Relaxed surfaces of Mo3Al2Si4 (C2)

Miller indices refer to the conventional cell with roughly a = 4.7 Å, b = 8.2 Å, c = 6.6 Å, beta = 90.2°. A slab's termination, or an adsorbate's site, needn't be the most stable one. Unless it was free, the lattice is the bulk crystal's, which may come from another functional.

A (001) slab (4 Al, 6 Mo and 8 Si atoms), relaxed in RPBE:
18
Lattice="4.7316 0 0 2.3658 4.1173 0 0 0 25.6657" pbc="T T F"
Al 3.527 3.388 7.218
Si 3.547 0.657 7.315
Mo 5.874 2.029 7.477
Mo 4.702 0.012 9.548
Si 2.341 1.305 9.515
Si 4.693 2.822 9.515
Si 1.17 0.692 11.719
Mo 3.515 2.022 11.665
Al 5.851 3.419 11.773
Si 3.501 0.692 13.947
Al 3.551 3.419 13.893
Mo 5.887 2.022 14.001
Mo 4.7 0.012 16.118
Si 2.329 1.305 16.151
Si 4.709 2.822 16.15
Mo 3.528 2.029 18.189
Si 1.123 0.657 18.351
Al 5.875 3.388 18.447

A (001) slab with H2O added as an adsorbate (12 Al, 2 H, 18 Mo, 1 O and 24 Si atoms), relaxed in RPBE with the first 27 atoms held:
57
Lattice="7.0974 4.1173 0 -7.0974 4.1173 0 0 0 25.6657" pbc="T T F"
Al -1.204 3.388 5.968
Al 3.527 3.388 5.968
Al 1.161 7.505 5.968
Si -3.55 4.775 6.065
Si 1.182 4.775 6.065
Si 5.913 4.775 6.065
Mo 1.143 2.029 6.227
Mo -1.223 6.147 6.227
Mo 3.508 6.147 6.227
Si -4.771 2.822 8.265
Si -0.039 2.822 8.265
Si 4.693 2.822 8.265
Mo -2.395 4.129 8.298
Mo 2.337 4.129 8.298
Mo 7.068 4.129 8.298
Si -4.756 5.422 8.265
Si -0.025 5.422 8.265
Si 4.707 5.422 8.265
Mo -1.217 2.022 10.415
Mo -3.583 6.139 10.415
Mo 1.149 6.139 10.415
Si 1.17 0.692 10.469
Al -3.612 3.419 10.523
Al 1.12 3.419 10.523
Al 5.851 3.419 10.523
Si -1.196 4.809 10.469
Si 3.535 4.809 10.469
Al -1.178 3.419 12.644
Al 3.551 3.419 12.64
Al 1.181 7.539 12.641
Si -3.593 4.806 12.697
Si 1.134 4.808 12.694
Si 5.861 4.811 12.697
Mo -1.211 6.139 12.749
Mo 1.155 2.024 12.75
Mo 3.52 6.137 12.751
Si -4.765 2.815 14.891
Si -0.04 2.806 14.914
Si 4.7 2.823 14.897
Mo -2.396 4.115 14.868
Mo 2.33 4.126 14.859
Mo 7.055 4.138 14.864
Si -4.772 5.422 14.898
Si -0.04 5.415 14.898
Si 4.7 5.429 14.921
Mo -3.58 6.145 16.941
Mo 1.152 6.15 16.938
Mo -1.213 2.029 17.019
Si 3.453 4.747 17.105
Si -5.974 4.754 17.087
Si -1.264 4.801 17.095
Al -3.614 3.407 17.162
Al 1.146 3.394 17.18
Al -1.223 7.496 17.178
O -1.307 2.096 19.453
H -1.611 3.015 19.584
H -2.08 1.545 19.677

A (001) slab with NH3 added as an adsorbate (12 Al, 3 H, 18 Mo, 1 N and 24 Si atoms), relaxed in RPBE with the first 27 atoms held:
58
Lattice="7.0974 4.1173 0 -7.0974 4.1173 0 0 0 25.6657" pbc="T T F"
Al -1.204 3.388 5.968
Al 3.527 3.388 5.968
Al 1.161 7.505 5.968
Si -3.55 4.775 6.065
Si 1.182 4.775 6.065
Si 5.913 4.775 6.065
Mo 1.143 2.029 6.227
Mo -1.223 6.147 6.227
Mo 3.508 6.147 6.227
Si -4.771 2.822 8.265
Si -0.039 2.822 8.265
Si 4.693 2.822 8.265
Mo -2.395 4.129 8.298
Mo 2.337 4.129 8.298
Mo 7.068 4.129 8.298
Si -4.756 5.422 8.265
Si -0.025 5.422 8.265
Si 4.707 5.422 8.265
Mo -1.217 2.022 10.415
Mo -3.583 6.139 10.415
Mo 1.149 6.139 10.415
Si 1.17 0.692 10.469
Al -3.612 3.419 10.523
Al 1.12 3.419 10.523
Al 5.851 3.419 10.523
Si -1.196 4.809 10.469
Si 3.535 4.809 10.469
Al -1.183 3.423 12.642
Al 3.556 3.419 12.643
Al 1.188 7.537 12.639
Si -3.601 4.811 12.697
Si 1.141 4.805 12.697
Si 5.867 4.808 12.693
Mo 3.523 6.139 12.75
Mo 1.156 2.019 12.751
Mo -1.209 6.142 12.75
Si -4.76 2.826 14.895
Si -0.029 2.818 14.893
Si 4.691 2.804 14.915
Mo -2.406 4.142 14.868
Mo 2.338 4.114 14.866
Mo 7.065 4.126 14.857
Si -4.759 5.434 14.925
Si -0.037 5.424 14.896
Si 4.696 5.415 14.896
Mo -1.212 2.032 16.938
Mo 1.156 6.147 16.938
Mo -3.576 6.153 17.045
Si 1.085 0.632 17.104
Si -1.231 4.743 17.087
Si 3.469 4.807 17.088
Al -3.584 3.38 17.175
Al 1.129 3.402 17.171
Al -1.215 7.513 17.173
N 3.466 2.021 19.404
H 2.633 1.539 19.747
H 3.452 2.972 19.776
H -2.813 5.657 19.781

A (001) slab with NH3 added as an adsorbate (12 Al, 3 H, 18 Mo, 1 N and 24 Si atoms), relaxed in RPBE with the first 27 atoms held:
58
Lattice="7.0974 4.1173 0 -7.0974 4.1173 0 0 0 25.6657" pbc="T T F"
Al -1.204 3.388 5.968
Al 3.527 3.388 5.968
Al 1.161 7.505 5.968
Si -3.55 4.775 6.065
Si 1.182 4.775 6.065
Si 5.913 4.775 6.065
Mo 1.143 2.029 6.227
Mo -1.223 6.147 6.227
Mo 3.508 6.147 6.227
Si -4.771 2.822 8.265
Si -0.039 2.822 8.265
Si 4.693 2.822 8.265
Mo -2.395 4.129 8.298
Mo 2.337 4.129 8.298
Mo 7.068 4.129 8.298
Si -4.756 5.422 8.265
Si -0.025 5.422 8.265
Si 4.707 5.422 8.265
Mo -1.217 2.022 10.415
Mo -3.583 6.139 10.415
Mo 1.149 6.139 10.415
Si 1.17 0.692 10.469
Al -3.612 3.419 10.523
Al 1.12 3.419 10.523
Al 5.851 3.419 10.523
Si -1.196 4.809 10.469
Si 3.535 4.809 10.469
Al 3.548 3.418 12.641
Al 1.189 7.533 12.649
Mo 1.152 2.021 12.748
Al -1.189 3.42 12.651
Si -3.591 4.808 12.704
Si 1.137 4.812 12.695
Si 5.871 4.812 12.696
Mo 3.519 6.138 12.748
Mo -1.212 6.137 12.751
Mo -0.03 0.02 14.876
Si -4.731 2.841 14.916
Si -0.016 2.836 14.892
Si 4.714 2.836 14.886
Mo -2.411 4.137 14.905
Mo 2.335 4.143 14.875
Si -4.773 5.428 14.893
Si -0.041 5.426 14.889
Si 4.694 5.426 14.89
Mo -1.179 2.006 16.909
Mo 1.158 6.137 16.909
Mo -3.56 6.159 16.906
Si -5.937 4.756 17.105
Si -1.219 4.781 17.113
Si 3.505 4.826 17.095
Al 1.15 3.374 17.199
Al -1.22 7.495 17.197
Al -3.589 3.386 17.413
N -3.614 3.394 19.578
H -3.636 2.435 19.94
H -4.442 3.884 19.93
H -2.782 3.859 19.953
